Relaxed structures: Im-3m Na(110) on Cmcm TaB(010)

10 cells of Na(110) on 12 of TaB(010), with [1-1-1] along [201]; the film is strained by +0.9% and −0.9% in the plane and +0.5% along its normal. The learned potential PET-MAD placed the film on the substrate, for up to three pairs of terminations. DFT then relaxed up to 6 Å on each side of the interface, with the rest of the substrate held and the rest of the film rigid, and the same atoms of each slab alone.

The interface (B72Na40Ta72), relaxed in r2SCAN+rVV10:
184
Lattice="3.1503 6.5457 0 -15.7514 6.5457 0 0 0 35.84" pbc="T T F"
B -5.51 3.272 6.582
B -2.359 3.272 6.582
B 0.791 3.272 6.582
B -14.961 6.545 6.582
B -11.81 6.545 6.582
B -8.66 6.545 6.582
B -5.51 6.545 6.582
B -2.359 6.545 6.582
B 0.791 6.545 6.582
B -11.81 9.818 6.582
B -8.66 9.818 6.582
B -5.51 9.818 6.582
Ta -3.935 1.635 6.957
Ta -0.784 1.636 6.957
Ta -10.235 4.908 6.957
Ta -7.085 4.908 6.957
Ta -3.935 4.908 6.957
Ta -0.784 4.908 6.957
Ta -13.385 8.181 6.957
Ta -10.235 8.181 6.957
Ta -7.085 8.181 6.957
Ta -3.935 8.181 6.957
Ta -13.385 11.454 6.957
Ta -10.235 11.454 6.957
Ta -5.512 3.272 8.861
Ta -2.362 3.272 8.861
Ta 0.788 3.272 8.861
Ta -14.963 6.545 8.861
Ta -11.813 6.545 8.861
Ta -8.663 6.545 8.861
Ta -5.512 6.545 8.861
Ta -2.362 6.545 8.861
Ta 0.788 6.545 8.861
Ta -11.813 9.817 8.861
Ta -8.663 9.817 8.861
Ta -5.512 9.817 8.861
B -0.788 1.635 9.539
B -10.238 4.908 9.539
B -7.088 4.908 9.539
B -3.938 4.908 9.539
B -0.788 4.908 9.539
B 2.363 4.908 9.539
B -13.389 8.181 9.539
B -10.238 8.181 9.539
B -7.088 8.181 9.539
B -3.938 8.181 9.539
B -0.788 8.181 9.539
B -10.238 11.454 9.539
B -2.363 1.636 10.622
B 0.787 1.636 10.622
B -11.814 4.909 10.622
B -8.664 4.909 10.622
B -5.513 4.909 10.622
B -2.363 4.909 10.622
B 0.787 4.909 10.622
B -11.814 8.182 10.622
B -8.664 8.182 10.622
B -5.513 8.182 10.622
B -2.363 8.182 10.622
B -11.814 11.455 10.622
Ta -7.088 3.273 11.341
Ta -3.938 3.273 11.341
Ta -0.788 3.273 11.341
Ta -13.389 6.546 11.341
Ta -10.238 6.546 11.341
Ta -7.088 6.546 11.341
Ta -3.938 6.546 11.341
Ta -0.788 6.546 11.341
Ta 2.363 6.546 11.341
Ta -13.389 9.819 11.341
Ta -10.238 9.819 11.341
Ta -7.088 9.819 11.341
Ta -2.361 1.637 13.145
Ta 0.786 1.636 13.145
Ta -11.814 4.909 13.144
Ta -8.663 4.91 13.144
Ta -5.512 4.91 13.145
Ta -2.362 4.908 13.145
Ta 0.788 4.91 13.146
Ta -11.814 8.183 13.144
Ta -8.663 8.183 13.145
Ta -5.513 8.182 13.145
Ta -2.362 8.182 13.144
Ta -11.813 11.456 13.145
B -7.088 3.272 13.863
B -3.937 3.276 13.866
B -0.788 3.274 13.87
B -13.39 6.545 13.866
B -10.239 6.549 13.864
B -7.088 6.549 13.866
B -3.937 6.545 13.866
B -0.787 6.543 13.865
B 2.364 6.546 13.87
B -13.389 9.821 13.865
B -10.238 9.818 13.867
B -7.088 9.815 13.865
B -5.512 3.274 14.977
B -2.361 3.275 14.98
B 0.787 3.274 14.973
B -14.964 6.546 14.981
B -11.813 6.546 14.976
B -8.662 6.548 14.975
B -5.512 6.547 14.977
B -2.362 6.545 14.973
B 0.789 6.546 14.975
B -11.812 9.82 14.974
B -8.664 9.817 14.978
B -5.513 9.817 14.976
Ta -3.937 1.637 15.634
Ta -10.238 4.909 15.632
Ta -7.087 4.911 15.637
Ta -13.388 8.183 15.638
Ta -3.938 8.182 15.644
Ta -10.239 11.454 15.648
Ta -0.787 1.638 15.655
Ta -3.936 4.911 15.654
Ta -0.787 4.91 15.656
Ta 2.363 4.91 15.652
Ta -10.238 8.183 15.652
Ta -7.088 8.182 15.658
Ta -5.514 3.274 17.533
Ta 0.794 3.272 17.5
Ta -11.81 6.543 17.527
Ta -8.662 6.538 17.522
Ta -5.513 6.545 17.531
Ta -2.361 6.556 17.507
Ta 0.783 6.551 17.509
Ta -11.814 9.814 17.513
Ta -8.661 9.823 17.535
Ta -5.513 9.825 17.527
Ta -2.364 3.273 17.552
Ta -14.961 6.547 17.558
B -10.233 4.912 17.947
B -0.789 1.635 18.025
B -7.096 4.908 17.961
B -3.946 4.91 18.019
B -0.785 4.916 18.033
B -13.391 8.188 17.963
B -10.244 8.18 18.018
B -7.084 8.183 18.039
B -3.928 8.186 17.988
B -0.788 8.18 17.953
B -13.387 11.448 18.019
B -10.226 11.46 17.995
Na -8.844 8.038 20.45
Na -4.078 2.055 20.497
Na -0.162 3.112 20.474
Na -10.437 4.784 20.505
Na -6.509 5.001 20.492
Na -2.676 5.37 20.455
Na 1.883 6.274 20.471
Na -12.922 7.726 20.487
Na -4.947 8.294 20.467
Na -11.064 10.908 20.477
Na -0.379 6.068 23.39
Na -15.05 6.896 23.43
Na -10.949 7.548 23.445
Na -13.488 10.172 23.377
Na -1.97 2.799 23.468
Na -8.483 4.869 23.477
Na -4.448 5.472 23.479
Na -6.914 8.142 23.464
Na -2.877 8.743 23.458
Na -9.366 10.816 23.496
Na -3.928 2.578 26.401
Na 0.168 3.233 26.401
Na -10.543 4.542 26.401
Na -6.448 5.197 26.401
Na -2.353 5.851 26.401
Na 1.743 6.506 26.401
Na -13.064 7.16 26.401
Na -8.968 7.815 26.401
Na -4.873 8.469 26.401
Na -11.489 10.433 26.401
Na -1.875 2.914 29.293
Na -8.49 4.878 29.293
Na -4.395 5.533 29.293
Na -0.299 6.187 29.293
Na -15.106 6.842 29.293
Na -11.01 7.497 29.293
Na -6.915 8.151 29.293
Na -2.82 8.806 29.293
Na -13.531 10.115 29.293
Na -9.435 10.769 29.293

The strained slab of Im-3m Na(110) alone (Na40), relaxed in r2SCAN+rVV10:
40
Lattice="3.1503 6.5457 0 -15.7514 6.5457 0 0 0 22.4" pbc="T T F"
Na -3.918 2.591 6.843
Na 0.177 3.245 6.843
Na -10.534 4.554 6.843
Na -6.439 5.209 6.843
Na -2.343 5.863 6.843
Na 1.752 6.518 6.843
Na -13.054 7.173 6.843
Na -8.959 7.827 6.843
Na -4.863 8.482 6.843
Na -11.479 10.445 6.843
Na -1.877 2.911 9.732
Na -8.492 4.874 9.732
Na -4.397 5.529 9.732
Na -0.301 6.183 9.732
Na -15.108 6.838 9.732
Na -11.012 7.493 9.732
Na -6.917 8.147 9.732
Na -2.822 8.802 9.732
Na -13.533 10.111 9.732
Na -9.437 10.765 9.732
Na -3.923 2.584 12.666
Na 0.172 3.238 12.666
Na -10.538 4.547 12.666
Na -6.443 5.202 12.666
Na -2.348 5.857 12.666
Na 1.748 6.511 12.666
Na -13.059 7.166 12.666
Na -8.963 7.82 12.666
Na -4.868 8.475 12.666
Na -11.483 10.439 12.666
Na -1.87 2.92 15.557
Na -8.485 4.884 15.557
Na -4.39 5.538 15.557
Na -0.294 6.193 15.557
Na -15.101 6.848 15.557
Na -11.005 7.502 15.557
Na -6.91 8.157 15.557
Na -2.815 8.811 15.557
Na -13.526 10.12 15.557
Na -9.43 10.775 15.557

The interface (B72Na40Ta72), relaxed in r2SCAN+rVV10:
184
Lattice="3.1503 6.5457 0 -15.7514 6.5457 0 0 0 35.84" pbc="T T F"
Ta -5.515 3.272 6.634
Ta -2.365 3.272 6.634
Ta 0.785 3.272 6.634
Ta -14.966 6.545 6.634
Ta -11.816 6.545 6.634
Ta -8.666 6.545 6.634
Ta -5.515 6.545 6.634
Ta -2.365 6.545 6.634
Ta 0.785 6.545 6.634
Ta -11.816 9.818 6.634
Ta -8.666 9.818 6.634
Ta -5.515 9.818 6.634
B -0.789 1.633 7.391
B -10.24 4.906 7.391
B -7.09 4.906 7.391
B -3.939 4.906 7.391
B -0.789 4.906 7.391
B 2.361 4.906 7.391
B -13.39 8.179 7.391
B -10.24 8.179 7.391
B -7.09 8.179 7.391
B -3.939 8.179 7.391
B -0.789 8.179 7.391
B -10.24 11.451 7.391
B -2.364 1.635 8.368
B 0.786 1.635 8.368
B -8.664 4.908 8.368
B -5.514 4.908 8.368
B -2.364 4.908 8.368
B 0.786 4.908 8.368
B -11.815 8.181 8.368
B -8.664 8.181 8.368
B -5.514 8.181 8.368
B -2.364 8.181 8.368
B -11.815 11.453 8.368
B -8.664 11.453 8.368
Ta -7.087 3.271 9.128
Ta -3.937 3.271 9.128
Ta -0.787 3.271 9.128
Ta -13.388 6.544 9.128
Ta -10.238 6.544 9.128
Ta -7.087 6.544 9.128
Ta -3.937 6.544 9.128
Ta -0.787 6.544 9.128
Ta 2.364 6.544 9.128
Ta -13.388 9.816 9.128
Ta -10.238 9.816 9.128
Ta -7.087 9.816 9.128
Ta -2.362 1.637 10.934
Ta 0.788 1.637 10.934
Ta -11.813 4.91 10.934
Ta -8.663 4.91 10.934
Ta -5.512 4.91 10.934
Ta -2.362 4.91 10.934
Ta 0.788 4.91 10.934
Ta -11.813 8.183 10.934
Ta -8.663 8.183 10.934
Ta -5.512 8.183 10.934
Ta -2.362 8.183 10.934
Ta -11.813 11.456 10.934
B -7.088 3.273 11.662
B -3.938 3.273 11.662
B -0.788 3.273 11.662
B -13.389 6.546 11.662
B -10.238 6.546 11.662
B -7.088 6.546 11.662
B -3.938 6.546 11.662
B -0.788 6.546 11.662
B 2.363 6.546 11.662
B -13.389 9.819 11.662
B -10.238 9.819 11.662
B -7.088 9.819 11.662
B -5.513 3.273 12.707
B -2.363 3.273 12.707
B 0.788 3.273 12.707
B -14.964 6.546 12.707
B -11.814 6.546 12.707
B -8.663 6.546 12.707
B -5.513 6.546 12.707
B -2.363 6.546 12.707
B 0.788 6.546 12.707
B -11.814 9.819 12.707
B -8.663 9.819 12.707
B -5.513 9.819 12.707
Ta -3.934 1.637 13.436
Ta -0.788 1.635 13.436
Ta -10.239 4.91 13.43
Ta -7.086 4.909 13.434
Ta -3.938 4.91 13.435
Ta -0.785 4.911 13.436
Ta 2.359 4.909 13.436
Ta -13.389 8.182 13.435
Ta -10.239 8.182 13.433
Ta -7.088 8.181 13.431
Ta -3.939 8.183 13.435
Ta -10.236 11.455 13.433
Ta -8.663 6.545 15.248
Ta -5.509 3.276 15.284
Ta -2.359 3.276 15.267
Ta 0.784 3.271 15.284
Ta -14.965 6.546 15.252
Ta -11.808 6.543 15.293
Ta -5.52 6.547 15.295
Ta -2.361 6.545 15.252
Ta 0.787 6.545 15.309
Ta -11.818 9.817 15.267
Ta -8.661 9.819 15.27
Ta -5.516 9.819 15.26
B -3.932 1.636 16.045
B -10.238 4.907 16.045
B -7.089 4.903 16.041
B -3.94 4.921 16.048
B 2.357 4.913 16.044
B -13.385 8.171 16.048
B -10.238 8.187 16.035
B -7.091 8.186 16.045
B -3.94 8.184 16.007
B -10.237 11.45 16.008
B -0.784 1.634 16.055
B -0.788 4.91 16.061
B -2.358 1.628 17.032
B -11.804 4.907 17.023
B -8.665 4.899 16.973
B -2.369 4.919 16.98
B -14.952 8.175 16.995
B -11.813 8.184 17.035
B -8.664 8.195 16.981
B -5.527 8.18 17.011
B -2.359 8.196 16.986
B -11.816 11.445 16.974
B -5.515 4.906 17.055
B 0.784 4.915 17.053
Ta -7.15 3.232 17.77
Ta -3.864 3.27 17.792
Ta -0.82 3.267 17.809
Ta -13.469 6.489 17.789
Ta -10.131 6.549 17.791
Ta -7.203 6.546 17.794
Ta 2.477 6.538 17.827
Ta -3.854 6.601 17.786
Ta -0.904 6.561 17.831
Ta -13.393 9.826 17.787
Ta -10.234 9.848 17.765
Ta -7.063 9.821 17.838
Na -2.18 1.638 20.413
Na 0.608 4.9 20.396
Na -11.674 5.1 20.437
Na -8.153 4.887 20.529
Na -2.809 5.013 20.519
Na -5.671 7.986 20.464
Na -14.528 8.069 20.504
Na -9.201 8.218 20.525
Na -2.318 8.479 20.475
Na -11.86 11.153 20.48
Na -5.415 5.322 23.327
Na -11.995 7.463 23.37
Na -1.222 6.232 23.565
Na 2.757 6.661 23.553
Na -2.801 2.911 23.69
Na 1.164 3.438 23.678
Na -9.617 4.697 23.68
Na -7.874 7.905 23.715
Na -3.906 8.664 23.7
Na -10.35 10.651 23.687
Na -4.927 2.461 26.595
Na -0.832 3.115 26.595
Na -7.447 5.079 26.595
Na -3.352 5.734 26.595
Na 0.744 6.388 26.595
Na -14.063 7.043 26.595
Na -9.967 7.697 26.595
Na -5.872 8.352 26.595
Na -12.488 10.316 26.595
Na -8.392 10.97 26.595
Na -0.354 0.179 29.486
Na -2.874 2.797 29.486
Na 1.222 3.452 29.486
Na -9.489 4.761 29.486
Na -5.394 5.415 29.486
Na -1.299 6.07 29.486
Na -12.01 7.379 29.486
Na -7.914 8.034 29.486
Na -3.819 8.688 29.486
Na -10.434 10.652 29.486
